Relaxed crystal structures

Na2Y2B2TeO10 (P21/c), relaxed in r2SCAN:
{"group": "P2_1/c", "cell": {"a": 6.289, "b": 9.969, "c": 6.742, "beta": 104.06}, "sites": [["Na", "4e", 0.4124, 0.1099, 0.8332], ["Y", "4e", 0.1261, 0.6668, 0.0229], ["B", "4e", 0.3374, 0.1, 0.371], ["Te", "2a", 0, 0, 0], ["O", "4e", 0.0089, 0.1491, 0.8238], ["O", "4e", 0.1594, 0.6157, 0.364], ["O", "4e", 0.2013, 0.0609, 0.4908], ["O", "4e", 0.2916, 0.059, 0.1637], ["O", "4e", 0.4824, 0.6751, 0.0585]]}

Rb2Y2B2TeO10 (P21/c), relaxed in r2SCAN:
{"group": "P2_1/c", "cell": {"a": 6.571, "b": 10.021, "c": 6.948, "beta": 102.5}, "sites": [["Rb", "4e", 0.4337, 0.1104, 0.8176], ["Y", "4e", 0.1319, 0.6627, 0.0284], ["B", "4e", 0.3204, 0.0969, 0.3557], ["Te", "2a", 0, 0, 0], ["O", "4e", -0.0289, 0.1449, 0.8124], ["O", "4e", 0.1655, 0.6128, 0.3692], ["O", "4e", 0.1772, 0.067, 0.4664], ["O", "4e", 0.2573, 0.0876, 0.1478], ["O", "4e", 0.4808, 0.637, 0.0727]]}

Rb2Sc2B2TeO10 (P21/c), relaxed in r2SCAN:
{"group": "P2_1/c", "cell": {"a": 6.36, "b": 9.906, "c": 6.712, "beta": 101.86}, "sites": [["Rb", "4e", 0.4476, 0.1171, 0.8223], ["Sc", "4e", 0.1331, 0.6495, 0.0377], ["B", "4e", 0.3252, 0.0974, 0.3604], ["Te", "2a", 0, 0, 0], ["O", "4e", -0.0538, 0.1525, 0.8111], ["O", "4e", 0.1722, 0.5995, 0.3491], ["O", "4e", 0.1734, 0.0683, 0.4742], ["O", "4e", 0.2597, 0.0946, 0.1479], ["O", "4e", 0.4676, 0.6328, 0.0643]]}

Li2Sc2B2TeO10 (P21/c), relaxed in r2SCAN:
{"group": "P2_1/c", "cell": {"a": 5.753, "b": 9.643, "c": 6.462, "beta": 102.79}, "sites": [["Li", "4e", 0.4113, 0.1165, 0.8396], ["Sc", "4e", 0.1124, 0.6684, 0.0173], ["B", "4e", 0.3621, 0.0996, 0.3639], ["Te", "2a", 0, 0, 0], ["O", "4e", 0.0314, 0.1536, 0.8236], ["O", "4e", 0.1387, 0.628, 0.3455], ["O", "4e", 0.2242, 0.0537, 0.4984], ["O", "4e", 0.3291, 0.0392, 0.1595], ["O", "4e", 0.4706, 0.6987, 0.0814]]}

Na2Sc2B2TeO10 (P21/c), relaxed in r2SCAN:
{"group": "P2_1/c", "cell": {"a": 6.125, "b": 9.563, "c": 6.474, "beta": 102.66}, "sites": [["Na", "4e", 0.4261, 0.112, 0.8286], ["Sc", "4e", 0.1279, 0.6627, 0.0242], ["B", "4e", 0.3391, 0.1016, 0.3752], ["Te", "2a", 0, 0, 0], ["O", "4e", -0.0117, 0.1572, 0.8156], ["O", "4e", 0.1726, 0.6139, 0.3568], ["O", "4e", 0.1878, 0.0641, 0.4921], ["O", "4e", 0.2928, 0.0728, 0.1575], ["O", "4e", 0.4661, 0.666, 0.0394]]}

Li2Y2B2TeO10 (P21/c), relaxed in r2SCAN:
{"group": "P2_1/c", "cell": {"a": 5.876, "b": 10.009, "c": 6.749, "beta": 104.04}, "sites": [["Li", "4e", 0.4023, 0.1184, 0.8219], ["Y", "4e", 0.1116, 0.6696, 0.017], ["B", "4e", 0.3577, 0.0973, 0.358], ["Te", "2a", 0, 0, 0], ["O", "4e", 0.0463, 0.1453, 0.8314], ["O", "4e", 0.1277, 0.6267, 0.3509], ["O", "4e", 0.2384, 0.0539, 0.4986], ["O", "4e", 0.3231, 0.027, 0.1688], ["O", "4e", 0.4927, 0.7011, 0.108]]}

K2Sc2B2TeO10 (P21/c), relaxed in r2SCAN:
{"group": "P2_1/c", "cell": {"a": 6.289, "b": 9.656, "c": 6.632, "beta": 101.98}, "sites": [["K", "4e", 0.4415, 0.111, 0.8206], ["Sc", "4e", 0.1325, 0.6571, 0.0307], ["B", "4e", 0.3272, 0.1013, 0.3646], ["Te", "2a", 0, 0, 0], ["O", "4e", -0.043, 0.1537, 0.8087], ["O", "4e", 0.1762, 0.6075, 0.357], ["O", "4e", 0.1749, 0.0689, 0.4781], ["O", "4e", 0.2671, 0.0936, 0.1489], ["O", "4e", 0.467, 0.6433, 0.0554]]}

K2Y2B2TeO10 (P21/c), relaxed in r2SCAN:
{"group": "P2_1/c", "cell": {"a": 6.51, "b": 9.941, "c": 6.866, "beta": 102.82}, "sites": [["K", "4e", 0.4292, 0.108, 0.8204], ["Y", "4e", 0.1316, 0.6639, 0.0271], ["B", "4e", 0.3238, 0.0986, 0.3612], ["Te", "2a", 0, 0, 0], ["O", "4e", -0.0202, 0.1464, 0.8141], ["O", "4e", 0.1683, 0.6127, 0.3698], ["O", "4e", 0.1812, 0.0665, 0.4732], ["O", "4e", 0.2649, 0.0829, 0.1513], ["O", "4e", 0.4802, 0.6464, 0.0638]]}
